Relaxed structures from a DFT study of an extra C atom in amorphous Ti42Si8N50

They can include metastable forms, forms that only their symmetry keeps from distorting, and reference structures, such as a clean host or a free molecule. Many lattices were held, and may come from another functional. Learned potentials proposed many of the starting structures, and made any amorphous part.

A cell of the glass (60 N, 10 Si and 50 Ti atoms), relaxed in r2SCAN:
120
Lattice="10.8807 0.1885 0.086 0.1852 11.195 0.2842 0.0834 0.2838 10.9166" pbc="T T T"
N 0.962 0.74 0.116
N 8.47 1.504 0.151
Ti 6.731 4.557 0.26
Si 6.002 9.12 0.345
Ti 1.224 2.604 0.569
Ti 0.933 9.799 0.568
N 10.081 7.001 0.685
N 6.235 10.838 0.726
N 5.842 2.873 0.959
Ti 3.232 8.492 1.012
Ti 9.364 2.906 1.308
Si 4.867 6.542 1.3
Ti 0.951 6.876 1.541
N 8.306 4.572 1.565
N 3.121 6.519 1.565
N 3.867 0.507 1.694
N 2.985 3.334 1.727
N 5.36 8.164 1.682
N 10.102 10.317 1.755
Ti 9.17 8.274 1.954
Ti 8.453 11.316 2.006
N 0.181 3.046 2.274
N 2.01 9.368 2.288
N 5.334 5.397 2.421
Ti 6.871 2.964 2.598
N 7.551 9.578 2.605
N 8.553 1.873 2.849
Ti 3.212 4.917 2.765
Ti 5.899 10.954 2.81
Ti 3.972 2.016 2.896
Si 0.385 4.667 2.915
N 8.102 6.985 3.146
Si 8.369 5.296 3.161
N 10.824 7.63 3.174
Ti 0.262 9.586 3.285
Ti 3.231 10.482 3.301
Ti 6.439 8.151 3.389
N 0.275 0.397 3.715
N 5.736 1.526 3.694
Ti 10.186 2.291 3.931
N 7.149 4.425 4.055
N 9.806 4.862 4.101
N 1.68 5.06 4.122
Si 5.619 5.265 4.1
N 4.901 9.692 4.098
Si 8.316 9.834 4.232
N 3.013 0.915 4.263
N 4.331 4.106 4.443
Ti 7.65 1.058 4.486
Si 1.439 1.001 4.825
Ti 1.221 7.121 4.763
Ti 9.407 7.462 4.785
N 5.678 6.756 4.982
N 0.977 2.636 5.189
N 0.235 8.939 5.215
Ti 4.721 0.228 5.309
Ti 5.597 2.787 5.498
Ti 2.804 3.502 5.613
N 9.15 1.818 5.7
Ti 4.49 8.537 5.666
Ti 10.233 10.928 5.686
Ti 8.416 4.234 5.848
Ti 0.428 4.603 5.771
N 2.747 7.596 5.776
N 6.531 0.949 6.141
N 8.203 6.277 6.157
N 1.022 0.205 6.33
N 10.898 6.702 6.33
Ti 1.929 9.366 6.372
N 6.692 3.928 6.538
Si 6.621 6.894 6.478
N 4.05 2.037 6.647
Ti 7.407 10.071 6.575
N 6.165 8.555 6.804
Ti 10.684 2.222 6.894
N 3.775 9.949 6.976
Ti 10.238 8.55 7.103
N 2.169 4.528 7.17
Ti 2.863 0.5 7.358
N 10.076 4.058 7.424
N 9.33 10.349 7.422
Ti 8.226 0.993 7.451
Ti 1.829 6.673 7.639
Ti 9.554 5.976 7.772
Ti 5.615 1.264 7.944
N 1.09 8.636 8.035
N 6.156 6.317 8.056
Ti 5.311 9.694 8.306
Ti 3.492 3.233 8.361
Ti 6.61 4.254 8.401
Ti 0.28 10.593 8.378
N 9.99 1.442 8.594
N 9.002 7.826 8.563
N 6.981 10.75 8.574
N 7.209 2.28 8.694
N 3.449 7.144 8.683
Ti 0.82 4.148 8.835
N 0.338 5.971 9.112
Si 4.785 6.212 9.127
N 4.765 4.478 9.234
Ti 2.752 8.991 9.241
Ti 8.973 3.085 9.334
Ti 8.562 9.61 9.264
Si 1.878 0.47 9.545
N 8.197 5.059 9.463
Ti 7.461 7.002 9.544
N 4.682 1.89 9.689
Ti 10.996 8.086 9.844
N 2.327 3.478 9.921
N 10.263 9.995 10.167
N 4.608 9.465 10.281
Ti 10.057 0.739 10.458
Ti 6.61 1.775 10.573
N 10.559 3.786 10.578
N 7.456 8.683 10.605
Ti 9.698 5.588 10.735
N 5.612 6.467 10.676
N 1.735 8.299 10.823
Ti 4.15 3.366 10.878
Ti 4.331 11.461 10.983

A cell of the glass with one added C atom (1 C, 60 N, 10 Si and 50 Ti atoms), relaxed in r2SCAN:
121
Lattice="10.8807 0.1885 0.086 0.1852 11.195 0.2842 0.0834 0.2838 10.9166" pbc="T T T"
N 0.643 0.972 0.118
N 8.403 1.527 0.199
Ti 6.606 4.508 0.263
Si 5.992 9.088 0.315
Ti 1.052 9.963 0.455
Ti 1.158 2.766 0.711
N 10.102 7.035 0.707
N 6.156 10.788 0.692
N 5.779 2.785 0.991
Ti 3.263 8.513 1.028
Ti 9.373 2.876 1.319
Si 4.872 6.545 1.298
N 3.783 0.728 1.516
N 8.251 4.51 1.548
N 3.13 6.562 1.595
Ti 0.969 6.95 1.56
N 2.941 3.407 1.695
N 5.388 8.153 1.677
N 10.139 10.351 1.733
Ti 9.178 8.268 2.028
Ti 8.474 11.302 2.087
N 1.994 9.388 2.255
N 0.162 3.11 2.367
N 5.336 5.365 2.379
Ti 6.902 2.891 2.569
N 7.563 9.593 2.657
Ti 5.835 10.957 2.708
Ti 4.024 2.084 2.845
Ti 3.189 4.949 2.758
N 8.598 1.842 2.898
Si 0.371 4.752 2.954
Si 8.317 5.25 3.132
N 8.039 6.933 3.11
Ti 3.252 10.592 3.144
N 10.813 7.66 3.213
Ti 0.29 9.626 3.257
Ti 6.435 8.169 3.391
N 0.336 0.434 3.743
N 5.774 1.476 3.67
Ti 10.209 2.292 3.974
N 7.128 4.356 4.056
N 9.77 4.966 4.104
N 1.68 5.084 4.142
Si 5.617 5.237 4.06
N 4.886 9.719 4.07
N 3.055 0.973 4.208
Si 8.412 9.752 4.28
N 4.338 4.073 4.395
Ti 7.697 1.01 4.522
Si 1.508 1.034 4.848
Ti 1.215 7.18 4.776
Ti 9.34 7.237 4.78
N 5.666 6.724 4.955
N 1.018 2.648 5.243
N 0.383 9.047 5.221
Ti 4.717 0.219 5.262
Ti 5.639 2.759 5.455
Ti 2.841 3.506 5.58
Ti 4.518 8.546 5.637
N 9.187 1.817 5.743
Ti 10.336 10.985 5.743
Ti 0.481 4.607 5.816
N 2.775 7.599 5.787
Ti 8.423 4.162 5.87
N 6.543 0.886 6.123
N 8.155 6.186 6.167
N 10.896 6.717 6.308
N 1.119 0.219 6.365
Ti 1.989 9.383 6.41
Si 6.582 6.835 6.471
N 4.071 2.017 6.633
N 6.71 3.845 6.566
Ti 7.494 10.018 6.587
N 6.199 8.517 6.78
Ti 10.786 2.208 7.009
Ti 10.275 8.557 7.045
N 3.854 9.943 6.996
N 2.175 4.513 7.183
N 9.41 10.352 7.447
Ti 2.879 0.462 7.517
Ti 8.274 0.976 7.472
N 10.07 4.066 7.451
Ti 1.829 6.665 7.604
Ti 9.569 6.007 7.74
Ti 5.649 1.237 7.911
N 6.103 6.239 8.035
N 1.115 8.606 8.026
Ti 3.522 3.212 8.287
Ti 5.384 9.643 8.303
Ti 6.603 4.209 8.434
Ti 0.37 10.567 8.433
N 8.969 7.828 8.497
N 7.025 10.725 8.554
N 10.029 1.409 8.692
N 7.219 2.238 8.714
N 3.422 7.037 8.7
Ti 0.789 4.174 8.783
N 0.305 5.995 9.098
Si 4.77 6.141 9.152
Ti 2.792 8.898 9.221
Ti 8.59 9.588 9.252
Si 1.516 1.569 9.438
Ti 8.964 3.088 9.39
N 4.766 4.406 9.367
N 8.15 5.036 9.506
Ti 7.443 6.984 9.51
N 4.641 1.768 9.609
C 2.293 10.986 9.62
N 2.263 3.159 9.876
Ti 11.034 8.09 9.857
N 4.62 9.387 10.227
N 10.33 9.954 10.154
Ti 9.873 0.638 10.509
Ti 6.565 1.693 10.569
N 10.536 3.91 10.626
N 7.45 8.663 10.559
Ti 9.653 5.644 10.745
N 5.604 6.478 10.668
N 1.76 8.337 10.829
Ti 4.125 3.174 10.906
Ti 4.178 11.367 10.888

A cell of the glass after its guest was taken out (60 N, 10 Si and 50 Ti atoms), relaxed in r2SCAN:
120
Lattice="10.8807 0.1885 0.086 0.1852 11.195 0.2842 0.0834 0.2838 10.9166" pbc="T T T"
N 0.949 0.766 0.088
N 8.456 1.511 0.174
Ti 6.659 4.54 0.269
Si 6.005 9.107 0.335
Ti 1.032 9.882 0.553
Ti 1.162 2.642 0.66
N 10.11 7.03 0.68
N 6.197 10.812 0.724
N 5.794 2.83 0.987
Ti 3.262 8.531 0.997
Ti 9.338 2.906 1.323
Si 4.858 6.548 1.294
N 3.114 6.522 1.546
Ti 0.971 6.942 1.548
N 8.267 4.564 1.555
N 3.849 0.566 1.657
N 2.946 3.346 1.686
N 5.366 8.162 1.679
N 10.155 10.359 1.727
Ti 9.165 8.264 1.983
Ti 8.483 11.315 2.041
N 0.159 3.086 2.318
N 1.993 9.315 2.306
N 5.321 5.383 2.397
Ti 6.869 2.934 2.596
N 7.562 9.588 2.618
Ti 3.189 4.925 2.733
Ti 5.882 10.953 2.784
N 8.559 1.866 2.876
Ti 3.99 2.037 2.879
Si 0.364 4.723 2.933
Si 8.333 5.289 3.148
N 8.061 6.974 3.124
N 10.795 7.625 3.188
Ti 0.27 9.585 3.266
Ti 3.228 10.509 3.262
Ti 6.426 8.168 3.399
N 0.296 0.412 3.712
N 5.74 1.501 3.699
Ti 10.189 2.287 3.944
N 7.132 4.408 4.059
N 9.781 4.934 4.101
N 1.675 5.073 4.118
Si 5.604 5.256 4.08
N 4.886 9.7 4.098
N 3.026 0.946 4.246
Si 8.347 9.8 4.248
N 4.325 4.09 4.413
Ti 7.661 1.036 4.507
Si 1.46 1.015 4.825
Ti 1.215 7.149 4.759
Ti 9.377 7.363 4.785
N 5.666 6.747 4.973
N 0.978 2.642 5.197
N 0.276 8.976 5.211
Ti 4.697 0.217 5.319
Ti 5.601 2.764 5.483
Ti 2.811 3.496 5.576
N 9.156 1.82 5.71
Ti 4.495 8.54 5.677
Ti 10.276 10.948 5.698
Ti 0.458 4.602 5.79
N 2.751 7.601 5.769
Ti 8.406 4.207 5.859
N 6.532 0.911 6.142
N 8.177 6.231 6.168
N 1.051 0.213 6.331
N 10.896 6.708 6.321
Ti 1.95 9.383 6.383
Si 6.599 6.862 6.48
N 4.05 2.001 6.633
N 6.689 3.885 6.554
Ti 7.458 10.036 6.587
N 6.183 8.532 6.809
Ti 10.71 2.214 6.92
Ti 10.256 8.55 7.079
N 3.774 9.899 7.084
N 2.163 4.511 7.168
Ti 2.85 0.499 7.439
N 10.063 4.065 7.44
N 9.37 10.356 7.437
Ti 8.242 0.985 7.47
Ti 1.788 6.643 7.606
Ti 9.562 5.996 7.765
Ti 5.639 1.253 7.943
N 6.13 6.267 8.047
N 1.096 8.643 8.024
Ti 3.525 3.222 8.276
Ti 5.357 9.676 8.312
Ti 0.26 10.644 8.348
Ti 6.596 4.224 8.423
N 9.997 1.445 8.633
N 9.003 7.832 8.552
N 7.019 10.742 8.58
N 7.218 2.261 8.711
N 3.432 7.068 8.681
Ti 0.788 4.133 8.784
N 0.341 5.97 9.108
Si 4.786 6.176 9.143
Ti 2.812 8.87 9.172
N 4.745 4.448 9.319
Ti 8.588 9.611 9.284
Ti 8.958 3.084 9.371
Si 1.888 1.328 9.477
N 8.17 5.041 9.487
Ti 7.464 7.001 9.54
N 4.718 1.836 9.675
N 2.262 3.138 9.838
Ti 11.033 8.096 9.837
N 10.365 10.023 10.138
N 4.623 9.435 10.239
Ti 10.019 0.713 10.499
Ti 6.589 1.726 10.593
N 10.551 3.834 10.613
N 7.478 8.679 10.612
Ti 9.686 5.619 10.735
N 5.617 6.489 10.671
N 1.771 8.344 10.797
Ti 4.154 3.271 10.879
Ti 4.252 11.407 10.972

A cell of the glass after its guest was taken out (60 N, 10 Si and 50 Ti atoms), relaxed in r2SCAN:
120
Lattice="10.8807 0.1885 0.086 0.1852 11.195 0.2842 0.0834 0.2838 10.9166" pbc="T T T"
N 8.48 1.444 0.108
Ti 6.64 4.511 0.268
N 1.017 0.701 0.392
Si 6.061 9.114 0.365
Ti 1.203 2.685 0.584
Ti 0.829 9.76 0.612
N 10.056 6.963 0.702
N 6.297 10.836 0.723
N 5.783 2.837 1.032
Ti 3.203 8.59 1.17
Ti 9.348 2.844 1.299
Si 4.848 6.61 1.325
N 3.864 0.69 1.5
N 8.271 4.502 1.555
N 3.105 6.602 1.628
Ti 0.907 6.88 1.564
N 2.935 3.41 1.704
N 5.335 8.237 1.717
N 9.981 10.196 1.789
Ti 9.029 8.261 1.882
Ti 8.37 11.273 1.934
Ti 2.068 0.197 2.198
N 0.144 3.095 2.274
N 5.309 5.461 2.441
N 2.014 9.51 2.38
Ti 6.921 2.897 2.597
N 7.508 9.584 2.705
N 8.585 1.748 2.807
Ti 4.095 2.155 2.843
Ti 3.184 4.97 2.771
Ti 5.777 10.933 2.772
Si 0.376 4.701 2.937
Si 8.331 5.254 3.129
N 8.064 6.939 3.129
N 10.858 7.601 3.259
Ti 6.392 8.156 3.437
Ti 11.049 9.68 3.376
N 0.404 0.408 3.626
N 5.778 1.455 3.655
Ti 10.189 2.307 3.935
N 3.004 0.969 4.045
N 7.127 4.378 4.048
N 9.775 4.902 4.107
N 1.677 5.081 4.145
Si 5.61 5.242 4.1
N 5.166 9.708 4.236
Si 8.444 9.712 4.253
N 4.339 4.038 4.391
Ti 7.683 0.981 4.468
Si 1.515 1.049 4.816
Ti 1.231 7.169 4.837
Ti 9.299 7.248 4.793
N 5.665 6.709 5.021
N 1 2.66 5.172
N 0.473 9.041 5.266
Ti 5.645 2.737 5.446
Ti 4.841 11.397 5.411
Ti 2.816 3.509 5.613
N 9.155 1.8 5.67
Ti 4.555 8.538 5.664
Ti 10.358 10.968 5.677
Ti 0.404 4.611 5.763
N 2.791 7.602 5.839
Ti 8.413 4.173 5.853
N 6.506 0.801 6.085
N 8.166 6.216 6.186
N 1.106 0.236 6.322
N 10.889 6.713 6.335
Si 6.593 6.858 6.52
Ti 1.994 9.349 6.498
N 4.055 2.056 6.634
N 6.687 3.856 6.553
Ti 7.464 9.988 6.558
N 3.882 10.077 6.759
Ti 10.691 2.231 6.86
N 6.163 8.525 6.852
Ti 10.267 8.559 7.061
N 2.184 4.517 7.175
Ti 2.913 0.485 7.418
Ti 8.256 0.966 7.397
N 10.059 4.059 7.427
N 9.377 10.35 7.395
Ti 1.833 6.664 7.692
Ti 9.564 5.991 7.795
Ti 5.647 1.266 7.89
N 6.148 6.285 8.094
N 1.102 8.612 8.104
Ti 5.269 9.7 8.323
Ti 3.546 3.272 8.371
Ti 6.628 4.257 8.425
Ti 0.313 10.607 8.41
N 9.996 1.443 8.544
N 8.988 7.85 8.552
N 6.968 10.69 8.554
N 7.226 2.26 8.659
Ti 0.82 4.122 8.814
N 3.45 7.115 8.759
N 0.344 5.952 9.133
Si 4.808 6.209 9.196
Ti 8.982 3.087 9.279
Ti 8.566 9.619 9.279
N 4.816 4.472 9.365
Ti 2.753 8.902 9.388
N 8.197 5.059 9.485
N 4.712 1.871 9.619
Ti 7.496 7.001 9.606
Si 1.901 0.394 9.661
Ti 10.961 8.065 9.844
N 2.324 3.405 9.891
N 10.244 10.05 10.166
N 4.673 9.438 10.278
Ti 10.149 0.828 10.412
Ti 6.64 1.814 10.538
N 10.539 3.722 10.547
Ti 9.694 5.55 10.748
N 5.635 6.53 10.717
N 7.593 8.674 10.773
Ti 4.127 3.26 10.917
N 1.696 8.299 10.906
Ti 4.414 11.452 10.877

A cell of the glass with one added C atom (1 C, 60 N, 10 Si and 50 Ti atoms), relaxed in r2SCAN:
121
Lattice="11.0318 0.0463 0.2321 0.0464 11.0283 -0.0141 0.2326 -0.0146 11.0968" pbc="T T T"
Ti 2.142 1.237 0.272
N 4.36 1.527 0.462
N 0.809 8.99 0.467
Ti 2.794 9.346 0.512
Ti 6.646 1.54 0.939
Ti 6.286 5.169 1.149
N 2.256 6.562 1.108
N 8.625 2.06 1.299
Ti 10.706 2.554 1.393
N 1.716 2.781 1.357
Si 5.797 8.316 1.592
N 9.469 7.536 1.67
Ti 0.277 10.617 1.711
Ti 2.169 4.566 1.834
Si 8.729 5.878 1.822
N 2.342 0.008 1.861
N 4.147 8.891 1.87
N 9.228 10.344 1.878
N 5.452 6.623 2.14
Ti 0.747 7.813 2.243
Ti 4.279 0.67 2.358
Ti 3.538 7.055 2.42
Si 8.706 8.859 2.555
N 6.284 1.007 2.741
N 6.111 4.047 2.744
N 6.937 8.831 2.856
Ti 8.821 1.032 3
Ti 1.777 1.73 3.034
N 10.804 1.292 3.239
N 0.497 9.414 3.262
N 3.271 5.119 3.441
Ti 2.697 9.589 3.376
Si 11.037 4.538 3.494
C 9.282 5.29 3.527
N 3.777 2.076 3.573
Ti 5.266 5.37 3.863
N 2.491 7.716 3.913
Ti 5.69 2.627 4.042
N 4.382 10.38 3.959
Si 8.405 3.72 4.23
N 8.915 8.273 4.248
Ti 6.304 10.765 4.23
Si 10.013 6.849 4.429
Si 7.16 8.026 4.403
Ti 1.823 6.017 4.533
Ti 0.621 10.937 4.497
N 8.191 0.26 4.635
Ti 2.986 3.444 4.86
N 0.675 4.309 4.917
N 6.432 6.589 4.946
Ti 3.502 0.625 5.249
N 1.674 1.687 5.186
N 5.01 4.076 5.492
N 2.038 9.948 5.496
N 5.706 1.091 5.609
Ti 10.694 2.5 5.587
N 6.779 9.207 5.624
N 8.813 3.611 5.933
Ti 8.74 9.93 5.917
Ti 7.686 1.698 6.007
N 10.349 0.201 6.111
Ti 2.895 8.301 6.143
Ti 6.937 4.803 6.272
N 2.287 6.339 6.414
Ti 1.034 4.507 6.831
Si 9.783 6.878 6.767
Ti 6.248 7.586 6.818
Ti 4.007 5.292 6.927
Ti 4.924 2.492 6.966
N 2.874 3.559 7.045
N 8.124 6.483 7.048
N 4.55 8.766 7.04
Ti 0.6 9.808 6.971
Ti 5.744 10.504 7.004
N 9.978 8.607 7.103
N 3.71 0.729 7.297
Ti 1.935 1.743 7.296
N 7.935 10.937 7.482
N 6.917 2.816 7.623
N 11.003 2.791 7.584
N 5.753 5.76 7.72
N 10.825 5.926 7.788
Ti 9.76 0.731 7.89
Ti 8.984 3.292 7.858
N 1.908 8.706 8.023
N 0.68 0.329 8.226
Ti 1.572 6.818 8.253
Ti 8.812 8.897 8.723
Ti 3.695 9.541 8.716
N 6.814 8.259 8.839
Ti 7.127 1.009 8.973
Ti 7.723 6.39 8.975
N 5.475 10.775 8.978
Ti 2.987 3.932 9.075
Ti 6.408 4.13 9.077
N 3.19 6.014 9.205
Ti 4.022 1.167 9.306
N 4.747 3.035 9.265
N 8.493 4.585 9.292
Ti 5.039 6.881 9.341
Ti 0.24 2.211 9.412
N 2.21 2.19 9.437
N 9.102 1.81 9.495
Ti 10.336 5.395 9.702
N 9.261 7.209 9.711
N 9.963 9.786 9.948
Ti 0.882 10.307 9.9
N 0.713 6.613 10.124
N 2.854 10.697 10.096
N 4.35 8.517 10.193
Ti 6.225 9.47 10.22
N 6.187 5.842 10.348
Si 2.152 5.849 10.676
Ti 8.729 3.271 10.793
N 7.265 0.067 10.866
N 10.648 3.78 10.931
N 6.651 3.27 11.028
Ti 10.445 8.04 10.976
Ti 9.281 0.327 11.104
N 0.295 0.859 11.095
Si 4.861 3.18 11.133

A cell of the glass after its guest was taken out (60 N, 10 Si and 50 Ti atoms), relaxed in r2SCAN:
120
Lattice="11.0318 0.0463 0.2321 0.0464 11.0283 -0.0141 0.2326 -0.0146 11.0968" pbc="T T T"
N 0.073 0.933 0.011
Ti 2.118 1.418 0.292
N 0.813 9.056 0.407
N 4.37 1.569 0.489
Ti 2.802 9.486 0.566
Ti 6.627 1.537 0.929
Ti 6.186 5.162 1.073
N 8.582 2.058 1.273
Si 8.74 5.955 1.266
Ti 10.624 2.578 1.419
N 1.871 6.23 1.392
N 9.384 7.65 1.46
N 1.57 2.988 1.583
Si 5.734 8.272 1.584
Ti 0.28 10.689 1.708
N 2.331 0.072 1.866
N 4.087 8.827 1.869
N 9.217 10.363 1.885
Ti 0.649 7.876 2.018
N 5.339 6.572 2.086
Ti 4.26 0.682 2.376
Ti 3.405 6.988 2.441
Si 8.677 8.849 2.493
Ti 1.484 4.609 2.586
N 6.282 0.943 2.72
N 6.008 3.983 2.673
N 6.919 8.77 2.838
Ti 8.771 0.973 2.98
Ti 1.757 1.715 3.07
Si 9.735 4.922 3.088
N 0.577 9.405 3.22
N 10.75 1.341 3.291
Ti 2.696 9.503 3.443
N 3.763 2.049 3.61
N 3.203 5.105 3.553
Ti 5.229 5.324 3.824
N 4.378 10.398 3.926
Ti 5.704 2.598 4.043
Si 8.207 3.555 4.23
N 2.992 7.722 4.207
N 8.976 8.18 4.153
Ti 6.304 10.679 4.197
Si 10.235 6.838 4.394
Si 7.222 7.93 4.361
Ti 0.581 10.91 4.523
N 8.205 0.181 4.617
Ti 1.941 6.163 4.755
Ti 2.986 3.436 4.896
N 0.985 4.355 4.883
N 6.467 6.511 4.894
N 1.691 1.646 5.213
Ti 3.509 0.591 5.282
N 5.049 4.035 5.474
N 2.038 9.93 5.519
N 5.734 1.016 5.609
Ti 10.972 2.765 5.569
N 6.803 9.125 5.573
N 8.934 3.354 5.842
Ti 8.75 9.851 5.906
Ti 7.721 1.577 6.006
N 10.34 0.065 6.167
Ti 7.016 4.789 6.183
Ti 2.993 8.33 6.196
N 2.403 6.404 6.589
Si 9.87 6.839 6.759
Ti 6.237 7.56 6.781
Ti 1.171 4.607 6.892
Ti 4.108 5.259 6.867
Ti 4.962 2.469 6.958
N 8.197 6.408 6.965
N 10.002 8.567 7.048
Ti 0.643 9.772 6.997
Ti 5.851 10.467 7.029
N 2.976 3.593 7.093
N 4.621 8.783 7.122
N 3.715 0.751 7.32
Ti 1.964 1.81 7.339
N 7.923 10.85 7.481
N 6.969 2.804 7.573
N 11.104 2.914 7.559
N 5.811 5.748 7.693
Ti 9.051 3.224 7.818
N 10.915 5.965 7.838
Ti 9.75 0.558 7.991
N 0.721 0.372 8.201
N 1.926 8.766 8.152
Ti 1.644 6.867 8.409
Ti 8.792 8.918 8.637
N 6.813 8.243 8.809
Ti 3.718 9.597 8.774
Ti 7.735 6.385 8.894
Ti 7.137 1.032 8.954
Ti 6.44 4.124 9.004
N 5.488 10.787 8.994
N 4.806 3.003 9.197
Ti 3.051 3.995 9.173
N 8.524 4.563 9.205
Ti 4.04 1.181 9.302
Ti 5.021 6.908 9.346
Ti 0.255 2.224 9.425
N 3.206 6.049 9.41
N 9.142 1.815 9.463
N 2.234 2.253 9.464
N 9.289 7.254 9.56
Ti 10.335 5.407 9.764
N 9.954 9.89 9.807
Ti 0.92 10.384 9.889
N 2.87 10.803 10.145
N 0.713 6.597 10.202
N 4.373 8.562 10.226
Ti 6.254 9.463 10.216
N 6.212 5.834 10.283
Ti 8.715 3.277 10.729
Si 2.045 5.669 10.819
Ti 10.438 8.103 10.83
N 7.282 0.075 10.851
N 10.639 3.76 10.914
N 6.685 3.247 10.951
Ti 9.297 0.372 11.07
Si 4.891 3.183 11.058

A cell of the glass after its guest was taken out (60 N, 10 Si and 50 Ti atoms), relaxed in r2SCAN:
120
Lattice="11.0318 0.0463 0.2321 0.0464 11.0283 -0.0141 0.2326 -0.0146 11.0968" pbc="T T T"
N 0.064 0.953 0.032
Ti 2.117 1.435 0.31
N 0.824 9.067 0.419
N 4.371 1.596 0.516
Ti 2.804 9.515 0.569
Ti 6.607 1.567 0.953
Ti 6.151 5.203 1.011
N 8.567 2.076 1.28
Si 8.709 5.963 1.265
Ti 10.6 2.591 1.438
N 1.864 6.235 1.38
N 9.396 7.644 1.455
N 1.558 2.994 1.595
Si 5.74 8.283 1.569
Ti 0.279 10.707 1.734
N 2.332 0.08 1.879
N 4.095 8.845 1.871
N 9.222 10.375 1.882
Ti 0.663 7.888 2.034
N 5.321 6.583 2.071
Ti 4.266 0.661 2.389
Ti 3.398 6.988 2.422
Si 8.688 8.855 2.473
N 5.971 3.982 2.623
Ti 1.467 4.613 2.58
N 6.286 0.928 2.744
N 6.944 8.742 2.807
Ti 8.743 0.973 3.005
Ti 1.76 1.717 3.077
Si 9.705 4.926 3.077
N 0.597 9.411 3.232
N 10.739 1.353 3.322
Ti 2.72 9.493 3.449
N 3.186 5.097 3.533
N 3.762 2.037 3.607
Ti 5.219 5.319 3.793
Ti 5.69 2.612 3.995
N 4.382 10.383 3.976
N 9.015 8.192 4.133
Si 8.204 3.518 4.201
N 2.964 7.705 4.19
Si 7.263 7.904 4.309
Ti 6.273 10.698 4.3
Si 10.239 6.824 4.392
Ti 0.647 10.906 4.535
N 8.19 0.191 4.64
Ti 1.925 6.146 4.741
N 6.539 6.456 4.814
Ti 2.982 3.426 4.892
N 0.959 4.332 4.863
N 1.701 1.646 5.214
Ti 3.543 0.595 5.341
Ti 10.927 2.72 5.527
N 5.03 4.021 5.453
N 6.859 9.062 5.548
N 2.082 9.92 5.543
N 5.704 1.05 5.623
N 8.881 3.355 5.831
Ti 8.837 9.855 5.871
Ti 7.657 1.558 6.047
N 10.381 0.088 6.136
Ti 6.979 4.711 6.152
Ti 3.016 8.285 6.206
N 2.359 6.389 6.578
Ti 6.353 7.384 6.688
Si 9.854 6.83 6.757
Ti 4.922 2.476 6.947
Ti 1.125 4.583 6.874
Ti 4.074 5.257 6.855
N 8.185 6.407 6.98
N 10.044 8.555 7.048
Ti 0.669 9.782 7.014
N 2.945 3.607 7.087
Ti 1.91 1.835 7.347
N 4.65 8.48 7.257
Ti 6.264 9.904 7.347
N 3.626 0.84 7.366
N 11.041 2.866 7.539
N 8.06 10.863 7.502
N 6.932 2.773 7.588
N 5.805 5.669 7.678
Ti 9.021 3.266 7.799
N 10.881 5.945 7.839
Ti 9.822 0.678 7.922
N 1.946 8.756 8.136
N 0.74 0.364 8.213
Ti 1.609 6.868 8.386
Ti 8.879 8.974 8.63
N 6.881 8.401 8.691
Ti 3.736 9.628 8.733
Ti 7.712 6.426 8.945
N 5.478 10.843 8.944
Ti 7.176 1.028 8.951
Ti 6.42 4.136 8.988
N 4.775 3.03 9.2
Ti 3.017 4.01 9.171
N 8.492 4.597 9.206
Ti 4.949 6.979 9.219
Ti 4.003 1.201 9.307
N 3.193 6.072 9.38
N 9.133 1.838 9.47
Ti 0.229 2.256 9.46
N 2.203 2.277 9.479
N 9.274 7.287 9.581
Ti 10.317 5.416 9.771
N 9.994 9.894 9.867
Ti 0.914 10.414 9.923
N 6.179 5.951 10.239
N 0.707 6.608 10.191
N 4.392 8.608 10.202
Ti 6.247 9.504 10.224
N 2.867 10.82 10.155
Ti 8.691 3.309 10.74
Si 2.038 5.679 10.807
Ti 10.451 8.11 10.848
N 7.26 0.104 10.863
N 6.666 3.291 10.948
N 10.619 3.783 10.939
Ti 9.287 0.385 11.091
Si 4.875 3.203 11.055
